Relaxed surfaces of GeTe2Sn (R-3m)

Miller indices refer to the conventional cell with roughly a = 4.2 Å, c = 48.6 Å. A slab's termination, or an adsorbate's site, needn't be the most stable one. Unless it was free, the lattice is the bulk crystal's, which may come from another functional.

A (0001) slab (2 Ge, 2 Sn and 4 Te atoms), relaxed in r2SCAN:
8
Lattice="4.2086 0 0 -2.1043 3.6447 0 0 0 27.3942" pbc="T T F"
Te 0 0 7.143
Sn 2.104 1.215 8.763
Te 0 2.43 11.376
Ge 0 0 12.789
Ge 2.104 1.215 14.606
Te 0 2.43 16.018
Sn 0 0 18.631
Te 2.104 1.215 20.252
